Relaxed point defects in Bi2SiSe4 (R-3m)

Each is one defect in a periodic cell, named by the atoms that it adds and removes. Nearby atoms may have rearranged, and its site needn't be the most stable one. Unless it was free, the lattice is the bulk crystal's, which may come from another functional.

One Bi vacancy (Bi13Se28Si7, charge -1), loosely relaxed in r2SCAN+rVV10:
48
Lattice="-10.1352 3.5109 0 -2.027 10.5328 0 0 -4.6813 -13.0034" pbc="T T T"
Si -1.73 -1.33 -12.958
Si -6.01 -1.022 -12.924
Si -8.226 2.329 -12.833
Si -12.104 9.22 -12.805
Se -8.13 7.177 -11.689
Se -1.761 -3.531 -11.608
Se -8.049 -0.05 -11.631
Se -4.33 -0.031 -11.588
Se -6.135 3.472 -11.584
Se -10.034 3.38 -11.531
Se -1.966 3.648 -11.537
Bi -10.188 1.23 -9.403
Bi -6.018 1.212 -9.401
Bi -4.051 4.563 -9.413
Bi -10.18 8.097 -9.399
Bi -5.97 8.243 -9.401
Bi -8.215 4.735 -9.334
Se -1.995 -1.048 -8.006
Se -3.954 2.271 -8.003
Se -10.251 5.818 -7.943
Se -6.053 5.882 -7.857
Se -7.995 9.363 -7.866
Se -8.156 2.448 -7.784
Se -2.03 5.792 -7.832
Se -4.012 -0.02 -5.197
Se -8.095 6.998 -5.163
Se -4.06 6.984 -5.16
Se -10.165 10.537 -5.17
Se -6.132 3.525 -5.137
Se -2.039 3.456 -5.14
Se -10.182 3.593 -5.075
Bi -8.079 4.704 -3.584
Bi -6.057 8.234 -3.622
Bi -6.098 1.173 -3.524
Bi -2.028 1.166 -3.465
Bi -4.019 4.693 -3.472
Bi -2.046 8.144 -3.453
Bi -10.196 8.211 -3.531
Se -8.086 2.276 -1.575
Se -2.001 5.873 -1.607
Se -10.211 5.936 -1.532
Se -4.037 9.309 -1.5
Se -8.097 9.418 -1.524
Se -4.268 2.422 -1.413
Se -5.961 5.726 -1.445
Si -6.298 10.504 -0.075
Si -10.061 10.713 -0.098
Si -4.257 7.026 -0.026

One Bi vacancy (Bi13Se28Si7, charge -3), loosely relaxed in r2SCAN+rVV10:
48
Lattice="-10.1352 3.5109 0 -2.027 10.5328 0 0 -4.6813 -13.0034" pbc="T T T"
Si -10.077 5.954 -12.994
Si -5.941 -0.922 -12.864
Si -8.348 2.366 -12.874
Si -6.13 5.831 -12.923
Si -12.008 9.127 -12.906
Se -8.078 0.024 -11.589
Se -6.073 3.534 -11.558
Se -1.921 3.559 -11.554
Se -4.103 0.042 -11.529
Se -10.122 3.44 -11.525
Se -8.097 6.977 -11.549
Se -4.081 7.049 -11.535
Bi -5.972 8.26 -9.451
Bi -10.207 1.225 -9.43
Bi -6.019 1.204 -9.396
Bi -4.055 4.562 -9.437
Bi -8.231 4.733 -9.441
Bi -10.145 8.133 -9.414
Se -2.001 -1.066 -7.987
Se -3.965 2.288 -7.979
Se -10.23 5.825 -7.987
Se -2.021 5.805 -7.851
Se -6.063 5.866 -7.908
Se -8.138 2.364 -7.844
Se -8.063 9.388 -7.844
Se -4.06 0.013 -5.166
Se -4.084 7.008 -5.158
Se -10.137 3.527 -5.15
Se -6.12 3.522 -5.14
Se -2.021 3.471 -5.146
Se -8.119 7.004 -5.138
Se -10.135 10.547 -5.149
Bi -8.114 4.679 -3.552
Bi -6.071 1.154 -3.508
Bi -2.018 1.186 -3.492
Bi -4.034 4.694 -3.483
Bi -10.145 8.197 -3.472
Bi -6.058 8.207 -3.518
Bi -2.025 8.163 -3.487
Se -2.04 5.866 -1.576
Se -8.123 9.407 -1.553
Se -8.158 2.284 -1.529
Se -4.014 2.344 -1.538
Se -5.997 5.845 -1.533
Se -10.193 5.935 -1.538
Se -4.074 9.29 -1.535
Si -4.182 7.033 -0.076
Si -2.031 3.373 -0.017

One Bi vacancy (Bi13Se28Si7, charge +2, atomic moments summing to 0.6 μB), loosely relaxed in r2SCAN+rVV10:
48
Lattice="-10.1352 3.5109 0 -2.027 10.5328 0 0 -4.6813 -13.0034" pbc="T T T"
Si -10.303 6.247 -12.993
Si -1.647 -1.413 -12.936
Si -5.977 -1.058 -12.842
Si -7.855 2.458 -12.742
Se -8.081 0.063 -11.824
Se -1.706 -3.555 -11.683
Se -1.944 3.911 -11.696
Se -8.187 7.253 -11.68
Se -4.253 -0.022 -11.578
Se -9.818 3.235 -11.64
Se -6.135 3.437 -11.526
Bi -10.142 1.249 -9.387
Bi -6.02 1.238 -9.37
Bi -4.042 4.633 -9.267
Bi -8.222 4.778 -9.326
Bi -10.159 8.165 -9.313
Bi -5.976 8.277 -9.334
Se -1.97 -0.955 -8.083
Se -3.956 2.288 -8.004
Se -10.258 5.881 -7.946
Se -8.145 2.482 -7.798
Se -2.059 5.823 -7.766
Se -6.085 5.888 -7.793
Se -7.987 9.379 -7.82
Se -6.116 3.388 -5.203
Se -10.223 3.536 -5.158
Se -2.06 3.483 -5.157
Se -4.091 6.934 -5.185
Se -8.112 7.003 -5.152
Se -10.179 10.42 -5.165
Se -4.087 -0.053 -5.105
Bi -8.131 4.619 -3.697
Bi -6.093 1.153 -3.607
Bi -10.21 8.191 -3.584
Bi -2.041 1.143 -3.467
Bi -4.015 4.672 -3.527
Bi -6.092 8.13 -3.543
Bi -2.116 8.124 -3.482
Se -2.141 5.892 -1.584
Se -4.245 2.307 -1.454
Se -8.332 2.41 -1.474
Se -3.909 9.46 -1.46
Se -10.132 5.648 -1.444
Se -6.103 5.828 -1.425
Se -8.002 9.008 -1.332
Si -0.028 -0.001 -0.126
Si -4.155 6.775 -0.06
Si -6.315 10.672 -0.078

One Si vacancy (Bi14Se28Si6, charge -2), loosely relaxed in r2SCAN+rVV10:
48
Lattice="-10.1352 3.5109 0 -2.027 10.5328 0 0 -4.6813 -13.0034" pbc="T T T"
Si -1.963 -1.316 -12.969
Si -6.195 -1.151 -12.978
Si -3.944 2.41 -13.001
Se -8.056 0.029 -11.544
Se -4.044 -0.005 -11.493
Se -10.122 3.444 -11.505
Se -2.023 3.445 -11.545
Se -6.047 3.542 -11.508
Se -8.13 7.049 -11.504
Se -4.086 7.052 -11.542
Bi -6.095 1.154 -9.59
Bi -2.037 1.185 -9.556
Bi -6.057 8.2 -9.584
Bi -10.145 1.17 -9.479
Bi -8.106 4.683 -9.546
Bi -4.062 4.675 -9.516
Bi -10.132 8.209 -9.512
Se -2.001 -1.19 -7.88
Se -8.096 2.357 -7.897
Se -4.022 2.363 -7.896
Se -6.06 5.842 -7.9
Se -2.016 5.841 -7.861
Se -10.107 5.883 -7.909
Se -8.114 9.38 -7.91
Se -4.04 -0.022 -5.099
Se -10.14 3.519 -5.148
Se -6.094 3.518 -5.111
Se -2.048 3.476 -5.101
Se -8.133 6.995 -5.114
Se -4.058 6.999 -5.113
Se -10.152 10.55 -5.13
Bi -2.02 1.148 -3.493
Bi -8.097 4.68 -3.489
Bi -4.052 4.673 -3.471
Bi -10.116 8.17 -3.458
Bi -2.012 8.192 -3.534
Bi -6.098 1.16 -3.431
Bi -6.058 8.204 -3.421
Se -8.069 2.308 -1.471
Se -4.021 2.305 -1.507
Se -6.117 5.814 -1.501
Se -10.132 5.913 -1.472
Se -2.033 5.923 -1.505
Se -4.097 9.328 -1.471
Se -8.107 9.364 -1.519
Si -8.192 6.949 -0.012
Si -5.978 10.508 -0.04
Si -10.204 10.66 -0.037

One Se vacancy (Bi14Se27Si7, charge +2), loosely relaxed in r2SCAN+rVV10:
48
Lattice="-10.1352 3.5109 0 -2.027 10.5328 0 0 -4.6813 -13.0034" pbc="T T T"
Si -2.131 -1.229 -12.988
Si -6.056 -1.025 -12.985
Si -3.982 2.269 -12.996
Si -12.149 9.36 -12.978
Se -8.075 0.026 -11.559
Se -2.033 3.503 -11.55
Se -4.047 -0.007 -11.532
Se -4.064 7.046 -11.532
Se -10.109 3.38 -11.385
Se -5.994 3.566 -11.375
Se -8.219 7.097 -11.343
Bi -10.132 1.276 -9.605
Bi -4.155 4.638 -9.601
Bi -10.05 8.152 -9.565
Bi -6.113 1.139 -9.409
Bi -2.053 1.202 -9.436
Bi -8.121 4.69 -9.443
Bi -6.061 8.183 -9.436
Se -1.968 -1.146 -7.867
Se -4.071 2.356 -7.854
Se -6.044 5.844 -7.856
Se -10.142 5.892 -7.862
Se -8.129 2.32 -7.845
Se -8.108 9.32 -7.833
Se -10.138 3.52 -5.171
Se -6.08 3.483 -5.151
Se -8.128 7.019 -5.161
Se -4.063 6.994 -5.173
Se -4.067 -0.005 -5.145
Se -2.024 3.535 -5.139
Se -10.159 10.501 -5.146
Bi -2.011 1.181 -3.561
Bi -8.095 4.68 -3.588
Bi -2.028 8.175 -3.58
Bi -6.08 1.148 -3.513
Bi -4.053 4.679 -3.55
Bi -10.11 8.194 -3.49
Bi -6.082 8.201 -3.539
Se -4.024 2.322 -1.483
Se -10.081 5.844 -1.456
Se -6.099 5.835 -1.464
Se -2.04 5.894 -1.481
Se -8.107 9.355 -1.483
Se -4.117 9.399 -1.465
Se -10.191 12.817 -1.467
Si -8.177 6.917 -0.093
Si -5.951 10.524 -0.12
Si -10.253 10.679 -0.109

One Se vacancy (Bi14Se27Si7, charge -2), loosely relaxed in r2SCAN+rVV10:
48
Lattice="-10.1352 3.5109 0 -2.027 10.5328 0 0 -4.6813 -13.0034" pbc="T T T"
Si -6.01 -1.303 -12.966
Si -1.977 -1.239 -12.958
Si -3.869 2.267 -12.925
Si -7.894 2.411 -12.94
Si -6.14 6.024 -12.875
Se -2.128 3.362 -11.559
Se -6.158 3.517 -11.584
Se -10.131 3.575 -11.565
Se -4.139 7.05 -11.606
Se -4.031 -0.03 -11.549
Se -8.055 7.055 -11.547
Se -8.166 -0.001 -11.434
Bi -6.014 1.157 -9.538
Bi -3.788 4.639 -9.512
Bi -1.903 1.116 -9.383
Bi -8.044 4.781 -9.408
Bi -9.929 1.01 -9.315
Bi -6.047 8.222 -9.337
Bi -10.73 8.664 -9.209
Se -7.999 2.392 -7.875
Se -3.983 2.382 -7.922
Se -8.068 9.449 -7.892
Se -10.138 5.885 -7.831
Se -5.997 5.853 -7.823
Se -1.977 -1.232 -7.749
Se -4.106 0.004 -5.184
Se -10.182 3.475 -5.173
Se -2.097 3.543 -5.198
Se -8.134 7.031 -5.194
Se -4.078 6.98 -5.172
Se -10.176 10.488 -5.183
Se -6.135 3.511 -5.138
Bi -2.031 1.121 -3.585
Bi -10.137 8.17 -3.585
Bi -6.093 8.156 -3.582
Bi -6.111 1.161 -3.535
Bi -4.047 4.689 -3.523
Bi -2.016 8.211 -3.488
Bi -8.096 4.661 -3.433
Se -8.146 2.384 -1.576
Se -6.163 5.899 -1.597
Se -4.006 9.402 -1.595
Se -4.164 2.326 -1.513
Se -10.242 5.792 -1.53
Se -2.048 5.837 -1.531
Se -8.211 9.288 -1.54
Si -0.163 0.054 -0.191
Si -10.076 10.292 -0.014

One Se vacancy (Bi14Se27Si7, charge -4), relaxed in r2SCAN+rVV10:
48
Lattice="-10.1352 3.5109 0 -2.027 10.5328 0 0 -4.6813 -13.0034" pbc="T T T"
Si -2.064 -1.453 -12.952
Si -6.251 -1.203 -12.965
Si -7.941 2.604 -12.929
Si -10.389 5.721 -12.899
Se -1.998 -3.469 -11.572
Se -8.096 -0.091 -11.581
Se -4.059 -0.007 -11.565
Se -2.027 3.387 -11.573
Se -6.121 3.521 -11.581
Se -10.155 3.599 -11.633
Se -8.11 7.003 -11.64
Bi -6.006 1.233 -9.5
Bi -2.125 1.19 -9.499
Bi -8.055 4.678 -9.454
Bi -6.113 8.089 -9.501
Bi -10.226 1.066 -9.397
Bi -10.265 8.169 -9.392
Se -4.033 2.489 -8.069
Se -6.037 5.816 -7.998
Se -2.093 -1.209 -7.884
Se -8.055 2.359 -7.884
Se -10.153 5.782 -7.87
Se -8.094 9.393 -7.938
Bi -2.306 5.675 -7.571
Se -10.44 10.359 -5.526
Se -4.158 -0.016 -5.168
Se -10.191 3.478 -5.165
Se -6.142 3.467 -5.186
Se -8.168 7.038 -5.182
Se -2.097 3.437 -5.141
Se -4.139 6.953 -5.116
Bi -6.235 1.111 -3.685
Bi -10.19 8.208 -3.682
Bi -2.064 8.153 -3.555
Bi -2.077 1.085 -3.461
Bi -4.129 4.649 -3.452
Bi -8.157 4.674 -3.51
Bi -6.115 8.199 -3.444
Se -4.119 2.221 -1.574
Se -8.145 2.442 -1.57
Se -10.203 5.779 -1.596
Se -6.112 5.855 -1.577
Se -2.122 5.883 -1.588
Se -4.017 9.29 -1.619
Se -8.045 9.377 -1.527
Si -9.992 3.6 -0.091
Si -6.29 10.634 -0.075
Si -3.96 6.925 -0.022

One Se vacancy (Bi14Se27Si7, charge -1, atomic moments summing to 0.7 μB), loosely relaxed in r2SCAN+rVV10:
48
Lattice="-10.1352 3.5109 0 -2.027 10.5328 0 0 -4.6813 -13.0034" pbc="T T T"
Si -6.029 -1.251 -12.997
Si -1.991 -1.216 -12.97
Si -7.904 2.401 -12.956
Si -10.114 5.635 -12.999
Si -3.916 2.294 -12.923
Si -6.129 6.011 -12.898
Se -4.118 7.048 -11.554
Se -8.105 0.044 -11.512
Se -4.047 0.013 -11.542
Se -2.074 3.426 -11.5
Se -10.135 3.548 -11.528
Se -6.123 3.517 -11.534
Se -8.05 7.046 -11.54
Bi -6.059 1.208 -9.52
Bi -8.089 4.733 -9.463
Bi -9.991 0.896 -9.397
Bi -1.967 1.119 -9.427
Bi -3.861 4.683 -9.446
Bi -6.079 8.196 -9.391
Bi -10.408 8.445 -9.435
Se -8.103 2.356 -7.907
Se -4.028 2.375 -7.886
Se -10.158 5.921 -7.876
Se -8.162 9.402 -7.893
Se -1.974 -1.255 -7.827
Se -6.033 5.844 -7.846
Se -4.104 0.001 -5.17
Se -2.073 3.552 -5.181
Se -8.125 7.027 -5.159
Se -4.06 6.986 -5.159
Se -10.186 10.503 -5.17
Se -10.165 3.498 -5.144
Se -6.138 3.52 -5.133
Bi -2.023 1.143 -3.562
Bi -10.127 8.184 -3.56
Bi -6.08 8.18 -3.565
Bi -6.115 1.16 -3.543
Bi -4.041 4.689 -3.548
Bi -2.018 8.205 -3.479
Bi -8.094 4.673 -3.441
Se -4.004 9.404 -1.56
Se -4.151 2.324 -1.473
Se -8.143 2.389 -1.54
Se -10.236 5.814 -1.514
Se -2.045 5.831 -1.489
Se -6.117 5.9 -1.535
Se -8.174 9.332 -1.509
Si -0.105 0.049 -0.167

One Se vacancy (Bi14Se27Si7, charge -3, atomic moments summing to 0.7 μB), loosely relaxed in r2SCAN+rVV10:
48
Lattice="-10.1352 3.5109 0 -2.027 10.5328 0 0 -4.6813 -13.0034" pbc="T T T"
Si -6.269 -1.191 -12.989
Si -1.982 -1.428 -12.916
Si -7.978 2.574 -12.927
Si -10.426 5.749 -12.908
Se -1.967 -3.432 -11.569
Se -8.117 -0.09 -11.595
Se -4.061 0.011 -11.569
Se -2.031 3.405 -11.568
Se -6.168 3.52 -11.588
Se -10.183 3.579 -11.64
Se -8.104 7.002 -11.643
Bi -5.992 1.226 -9.494
Bi -2.122 1.211 -9.481
Bi -8.052 4.684 -9.458
Bi -6.098 8.087 -9.521
Bi -10.197 1.11 -9.394
Bi -10.239 8.175 -9.388
Se -5.979 5.798 -8.055
Se -4.054 2.457 -8.03
Se -2.08 -1.191 -7.898
Se -8.068 2.36 -7.888
Se -10.154 5.797 -7.863
Se -8.1 9.365 -7.939
Bi -2.276 5.719 -7.538
Se -10.322 10.404 -5.378
Se -4.143 -0.038 -5.186
Se -2.098 3.441 -5.154
Se -10.187 3.478 -5.181
Se -6.121 3.497 -5.21
Se -8.182 7.018 -5.189
Se -4.143 6.968 -5.138
Bi -6.143 1.139 -3.661
Bi -10.2 8.151 -3.655
Bi -2.065 1.072 -3.46
Bi -8.159 4.657 -3.536
Bi -4.124 4.65 -3.468
Bi -2.109 8.167 -3.537
Bi -6.132 8.188 -3.447
Se -4.166 2.217 -1.639
Se -8.163 2.419 -1.575
Se -10.213 5.77 -1.596
Se -6.109 5.837 -1.571
Se -2.124 5.908 -1.578
Se -4.058 9.29 -1.627
Se -8.092 9.355 -1.551
Si -9.991 3.584 -0.068
Si -6.354 10.589 -0.083
Si -3.984 6.882 -0.02

One interstitial Bi atom (Bi15Se28Si7, charge +1), loosely relaxed in r2SCAN+rVV10:
50
Lattice="-10.1352 3.5109 0 -2.027 10.5328 0 0 -4.6813 -13.0034" pbc="T T T"
Si -10.097 5.896 -12.93
Se -8.056 0.015 -11.667
Se -2.003 3.53 -11.679
Bi -3.96 -2.296 -11.637
Se -10.185 3.508 -11.649
Se -6.162 3.555 -11.602
Se -4.025 0.501 -11.38
Se -3.671 6.675 -11.331
Se -8.452 6.769 -11.341
Bi -1.962 1.287 -9.49
Bi -10.213 8.216 -9.516
Bi -10.037 1.136 -9.444
Bi -6.112 1.237 -9.436
Bi -4.022 4.536 -9.413
Bi -8.174 4.578 -9.375
Bi -6.005 8.186 -8.297
Se -1.599 -0.912 -7.869
Se -8.407 9.548 -7.853
Se -4.007 2.172 -7.766
Se -6.095 5.409 -7.798
Se -2.137 5.858 -7.814
Se -10.063 6.004 -7.816
Se -8.093 2.259 -7.732
Se -4.085 7.113 -5.295
Se -4.065 -0.057 -5.202
Se -6.141 3.436 -5.162
Se -10.083 3.548 -5.185
Se -2.051 3.514 -5.203
Se -8.122 7.032 -5.212
Se -10.244 10.527 -5.166
Bi -2.065 8.235 -3.705
Bi -4.058 4.643 -3.591
Bi -8.087 4.669 -3.603
Bi -10.156 8.182 -3.627
Bi -6.063 8.194 -3.649
Bi -6.063 1.17 -3.509
Bi -2.083 1.194 -3.529
Se -4.073 2.404 -1.856
Se -8.02 2.361 -1.564
Se -2.089 5.776 -1.561
Se -6.127 5.777 -1.485
Se -10.245 5.946 -1.53
Se -8.049 9.327 -1.515
Se -4.178 9.44 -1.509
Si -6.394 3.678 -0.237
Si -1.698 3.759 -0.215
Si -6.132 10.149 -0.193
Si -8.054 7.028 -0.038
Si -3.957 7.02 -0.007
Si -2.098 10.509 -0.014

One interstitial Bi atom (Bi15Se28Si7, charge +3), loosely relaxed in r2SCAN+rVV10:
50
Lattice="-10.1352 3.5109 0 -2.027 10.5328 0 0 -4.6813 -13.0034" pbc="T T T"
Si -4.004 2.321 -12.811
Si -2.115 5.819 -12.819
Si -10.065 5.862 -12.794
Bi -4.055 -2.286 -12.551
Se -8.063 -0.017 -11.566
Se -10.199 3.54 -11.568
Se -6.106 3.544 -11.548
Se -2.013 3.521 -11.459
Se -8.377 6.779 -11.252
Se -3.772 6.786 -11.269
Se -4.025 0.379 -11.237
Bi -4.02 4.635 -9.363
Bi -10.155 8.147 -9.405
Bi -10.141 1.128 -9.319
Bi -6.08 1.166 -9.309
Bi -2.035 1.204 -9.337
Bi -8.116 4.642 -9.24
Bi -6.074 8.173 -9.167
Se -2.079 5.839 -7.76
Se -8.105 9.375 -7.757
Se -1.978 -1.162 -7.74
Se -8.111 2.28 -7.684
Se -4.033 2.272 -7.703
Se -6.061 5.83 -7.717
Se -10.081 5.917 -7.72
Se -10.041 3.492 -5.279
Se -4.051 7.165 -5.309
Se -10.268 10.459 -5.277
Se -4.059 -0.026 -5.199
Se -6.108 3.517 -5.22
Se -2.023 3.502 -5.186
Se -8.121 7.051 -5.198
Bi -2.015 8.224 -3.759
Bi -6.189 1.148 -3.652
Bi -4.018 4.794 -3.686
Bi -1.96 1.107 -3.614
Bi -8.071 4.686 -3.646
Bi -10.15 8.18 -3.615
Bi -6.071 8.224 -3.639
Se -4.078 2.366 -2.236
Se -8.046 2.411 -1.531
Se -2.054 5.783 -1.514
Se -10.207 5.953 -1.476
Se -8.017 9.35 -1.467
Se -4.144 9.384 -1.461
Se -6.165 5.786 -1.448
Si -6.566 3.753 -0.236
Si -1.589 3.833 -0.221
Si -6.062 10.025 -0.186
Si -8.083 7.015 -0.051

One interstitial Bi atom (Bi15Se28Si7, charge +5), relaxed in r2SCAN+rVV10:
50
Lattice="-10.1352 3.5109 0 -2.027 10.5328 0 0 -4.6813 -13.0034" pbc="T T T"
Si -10.01 -1.112 -12.885
Si -10.093 6.235 -12.852
Se -4.104 0.178 -11.708
Se -5.92 3.307 -11.712
Se -10.061 3.633 -11.656
Se -8.132 0.047 -11.601
Se -3.999 7.034 -11.559
Se -1.893 3.665 -11.517
Se -8.147 7.14 -11.54
Bi -10.127 1.39 -10.047
Bi -2.009 1.326 -9.668
Bi -8.067 4.772 -9.606
Bi -10.091 8.23 -9.484
Bi -6.044 1.112 -9.435
Bi -4.088 4.71 -9.431
Bi -6.08 8.209 -9.374
Se -2.084 -0.95 -8.012
Se -4.022 2.321 -7.95
Se -7.976 2.501 -7.983
Se -10.03 5.81 -8.013
Se -6.064 5.931 -7.841
Se -8.09 9.4 -7.788
Se -2.052 5.204 -7.61
Bi -2.039 7.84 -6.845
Se -6.076 3.442 -5.254
Se -8.213 7.012 -5.158
Se -4.099 -0.058 -5.139
Se -10.173 3.454 -5.135
Se -2.019 3.187 -5.045
Se -4.071 6.993 -5.047
Se -10.19 10.394 -4.972
Bi -8.107 4.582 -3.748
Bi -4.045 4.518 -3.559
Bi -2.045 0.971 -3.455
Bi -6.04 1.168 -3.522
Bi -6.196 8.205 -3.523
Bi -10.162 7.951 -3.438
Bi -2.021 8.082 -3.237
Se -8.08 2.333 -1.468
Se -4.065 2.341 -1.517
Se -6.098 5.745 -1.543
Se -10.181 5.778 -1.496
Se -8.065 9.348 -1.527
Se -2.309 5.901 -1.371
Se -4.131 8.947 -1.264
Si -4.358 6.704 -0.284
Si -2.057 3.31 -0.117
Si -8.129 7.002 -0.098
Si -6.069 10.134 -0.089
Si -5.948 3.458 -0.045

One interstitial Bi atom (Bi15Se28Si7, charge -1), relaxed in r2SCAN+rVV10:
50
Lattice="-10.1352 3.5109 0 -2.027 10.5328 0 0 -4.6813 -13.0034" pbc="T T T"
Si -1.793 -1.379 -12.98
Si -7.914 2.097 -12.951
Si -4.158 2.671 -12.927
Si -5.871 -1.071 -12.803
Se -7.964 -0.095 -11.634
Se -9.909 2.85 -11.626
Se -6.175 3.472 -11.592
Se -2.46 4.001 -11.597
Se -8.011 7.137 -11.587
Se -4.161 7.07 -11.603
Se -4.121 0.008 -11.468
Bi -1.216 1.623 -10.774
Bi -6.129 1.14 -9.594
Bi -10.096 0.929 -9.459
Bi -8.287 4.757 -9.461
Bi -6.13 8.27 -9.548
Bi -4.257 4.698 -9.35
Bi -10.207 7.96 -9.425
Se -8.224 2.342 -7.962
Se -6.216 5.905 -7.857
Se -8.147 9.396 -7.946
Se -1.955 -1.633 -7.824
Se -4.461 2.474 -7.775
Se -2.071 5.593 -7.804
Bi -1.929 1.184 -7.719
Se -9.645 6.115 -7.436
Se -4.117 -0.037 -5.174
Se -10.192 10.494 -5.196
Se -10.118 3.538 -5.142
Se -2.044 3.502 -5.138
Se -6.134 3.574 -5.111
Se -4.129 6.945 -5.097
Se -8.025 7.064 -5.005
Bi -6.083 1.139 -3.597
Bi -2.019 8.169 -3.555
Bi -2.039 1.199 -3.535
Bi -8.057 4.679 -3.488
Bi -4.06 4.685 -3.455
Bi -10.165 8.22 -3.476
Bi -6.052 8.172 -3.461
Se -4.078 2.271 -1.581
Se -10.241 5.846 -1.598
Se -6.006 5.811 -1.567
Se -1.949 5.946 -1.56
Se -4.012 9.401 -1.54
Se -8.274 9.488 -1.51
Se -10.246 12.798 -1.513
Si -10.144 10.581 -0.421
Si -0.102 -0.052 -0.247
Si -6.178 10.841 -0.014

One interstitial Bi atom (Bi15Se28Si7, charge -3), relaxed in r2SCAN+rVV10:
50
Lattice="-10.1352 3.5109 0 -2.027 10.5328 0 0 -4.6813 -13.0034" pbc="T T T"
Si -2.038 5.622 -12.969
Si -9.82 6.19 -12.982
Si -6.307 -0.831 -12.888
Se -6.123 3.449 -11.819
Se -1.73 3.4 -11.752
Se -9.79 4.03 -11.83
Se -8.319 0.065 -11.668
Se -7.993 7.306 -11.671
Se -4.454 0.189 -11.581
Se -3.948 6.466 -11.614
Bi -1.504 -1.327 -10.408
Bi -3.934 4.223 -9.741
Bi -7.927 4.906 -9.726
Bi -10.109 8.302 -9.718
Bi -6.42 1.239 -9.548
Bi -6.116 8.177 -9.071
Bi -1.849 0.991 -8.182
Se -5.718 5.63 -8.093
Se -9.589 6.146 -8.027
Bi -0.118 -2.57 -7.893
Se -4.363 2.13 -7.9
Se -8.11 2.8 -7.923
Se -2.092 5.105 -7.945
Se -8.603 9.697 -7.849
Se -2.541 -1.434 -6.988
Se -2.02 3.378 -5.179
Se -6.127 3.552 -5.157
Se -8.089 7.132 -5.245
Se -10.174 10.694 -5.161
Se -4.241 0.151 -5.078
Se -10.199 3.415 -5.126
Se -3.932 6.819 -5.078
Bi -8.164 4.71 -3.619
Bi -10.128 8.196 -3.612
Bi -6.086 8.222 -3.567
Bi -2.072 1.146 -3.485
Bi -6.142 1.325 -3.462
Bi -4.004 4.598 -3.491
Bi -1.98 8.138 -3.435
Se -8.037 9.349 -1.768
Se -8.143 2.552 -1.693
Se -6.097 5.874 -1.706
Se -2.038 5.69 -1.554
Se -10.27 5.981 -1.597
Se -4.099 9.331 -1.604
Se -3.916 2.324 -1.458
Si -2.036 3.504 -0.437
Si -4.379 6.779 -0.103
Si -8.183 7.432 -0.149
Si -5.758 10.424 -0.097

One interstitial Bi atom (Bi15Se28Si7, charge +2, atomic moments summing to 0.6 μB), loosely relaxed in r2SCAN+rVV10:
50
Lattice="-10.1352 3.5109 0 -2.027 10.5328 0 0 -4.6813 -13.0034" pbc="T T T"
Si -3.979 2.325 -12.858
Si -2.103 5.825 -12.864
Si -10.068 5.892 -12.799
Bi -3.964 -2.264 -12.372
Se -8.064 0.001 -11.594
Se -10.185 3.531 -11.577
Se -6.125 3.546 -11.575
Se -2 3.519 -11.519
Se -4.034 0.431 -11.253
Se -3.735 6.731 -11.27
Se -8.388 6.783 -11.26
Bi -10.098 1.122 -9.359
Bi -2.006 1.224 -9.369
Bi -4.018 4.584 -9.361
Bi -10.182 8.177 -9.429
Bi -6.108 1.208 -9.318
Bi -8.124 4.619 -9.265
Bi -6.077 8.179 -9.042
Se -1.886 -1.123 -7.787
Se -2.101 5.84 -7.761
Se -8.224 9.453 -7.781
Se -4.02 2.238 -7.698
Se -8.128 2.28 -7.67
Se -6.057 5.702 -7.745
Se -10.068 5.943 -7.739
Se -10.054 3.513 -5.263
Se -4.066 7.154 -5.312
Se -4.077 -0.05 -5.211
Se -6.14 3.497 -5.215
Se -2.023 3.506 -5.209
Se -8.123 7.044 -5.194
Se -10.27 10.472 -5.239
Bi -2.041 8.24 -3.752
Bi -4.037 4.732 -3.685
Bi -2.029 1.136 -3.604
Bi -6.144 1.161 -3.597
Bi -8.083 4.675 -3.634
Bi -10.156 8.173 -3.611
Bi -6.068 8.215 -3.63
Se -4.077 2.382 -2.153
Se -8.035 2.394 -1.538
Se -6.147 5.772 -1.459
Se -2.073 5.771 -1.516
Se -10.235 5.938 -1.483
Se -8.025 9.345 -1.487
Se -4.155 9.41 -1.477
Si -6.515 3.722 -0.225
Si -1.571 3.837 -0.219
Si -6.083 10.059 -0.19
Si -8.049 7.011 -0.035

One interstitial Bi atom (Bi15Se28Si7, charge +4, atomic moments summing to 0.6 μB), loosely relaxed in r2SCAN+rVV10:
50
Lattice="-10.1352 3.5109 0 -2.027 10.5328 0 0 -4.6813 -13.0034" pbc="T T T"
Si -3.991 2.355 -12.805
Si -2.106 5.788 -12.797
Si -10.076 5.856 -12.784
Bi -4.069 -2.272 -12.547
Se -8.093 -0.064 -11.6
Se -6.086 3.535 -11.578
Se -10.211 3.555 -11.579
Se -2.015 3.536 -11.476
Se -4.032 0.427 -11.271
Se -8.389 6.75 -11.259
Se -3.749 6.771 -11.297
Bi -10.138 8.133 -9.393
Bi -10.134 1.134 -9.307
Bi -6.082 1.151 -9.285
Bi -2.041 1.183 -9.34
Bi -4.019 4.639 -9.344
Bi -8.115 4.627 -9.228
Bi -6.073 8.155 -9.148
Se -2.075 5.849 -7.756
Se -1.98 -1.162 -7.738
Se -8.106 2.268 -7.666
Se -4.046 2.26 -7.705
Se -6.067 5.826 -7.7
Se -10.079 5.895 -7.723
Se -8.097 9.356 -7.742
Se -10.042 3.502 -5.289
Se -4.07 7.173 -5.303
Se -10.254 10.449 -5.287
Se -4.074 -0.02 -5.194
Se -6.109 3.513 -5.225
Se -2.025 3.499 -5.195
Se -8.122 7.053 -5.2
Bi -2.016 8.224 -3.789
Bi -6.185 1.156 -3.661
Bi -8.077 4.688 -3.663
Bi -4.022 4.789 -3.69
Bi -1.96 1.116 -3.624
Bi -10.162 8.185 -3.63
Bi -6.084 8.227 -3.64
Se -4.075 2.366 -2.229
Se -8.049 2.442 -1.487
Se -2.064 5.782 -1.526
Se -10.212 5.937 -1.459
Se -4.122 9.375 -1.466
Se -6.144 5.816 -1.433
Se -8.01 9.37 -1.432
Si -6.55 3.784 -0.241
Si -1.595 3.836 -0.23
Si -6.037 10.031 -0.181
Si -8.089 7.034 -0.063
